Relaxed structures from a DFT study of gaseous Ni(OMe)2; name: dimethoxonickel

They can include metastable forms and fragments. An ion may have rearranged or come apart. Learned potentials proposed many of the starting structures.

The neutral form of Ni(OMe)2 (2 C, 6 H, 1 Ni and 2 O atoms, triplet), relaxed in ωB97X-D3(BJ):
11
pbc="F F F"
Ni -0.003 -0.005 0.001
C 2.178 -1.928 -0.523
O 0.902 -1.441 -0.234
H 2.249 -2.983 -0.234
H 2.389 -1.853 -1.597
H 2.952 -1.371 0.02
C -2.177 1.929 0.523
O -0.905 1.432 0.234
H -2.965 1.265 0.145
H -2.311 2.041 1.606
H -2.308 2.914 0.059

The cation of Ni(OMe)2 (2 C, 6 H, 1 Ni and 2 O atoms, charge +1, quartet), relaxed in ωB97X-D3(BJ):
11
pbc="F F F"
Ni -0.241 -0.166 -0.145
C 2.068 -1.991 -0.488
O 0.853 -1.371 -0.792
H 1.861 -3.07 -0.424
H 2.733 -1.858 -1.35
H 2.512 -1.622 0.437
C -1.964 2.086 0.544
O -1.506 0.752 0.521
H -1.948 2.427 1.583
H -1.361 2.736 -0.093
H -3.006 2.077 0.207

The anion of Ni(OMe)2 (2 C, 6 H, 1 Ni and 2 O atoms, charge -1, doublet), relaxed in ωB97X-D3(BJ):
11
pbc="F F F"
Ni -0.004 -0.005 0.002
C 1.384 -1.885 -1.575
O 1.264 -1.272 -0.341
H 1.596 -1.178 -2.401
H 2.219 -2.615 -1.57
H 0.481 -2.449 -1.88
C -1.384 1.886 1.574
O -1.27 1.264 0.345
H -1.592 1.187 2.407
H -0.479 2.451 1.87
H -2.218 2.617 1.568
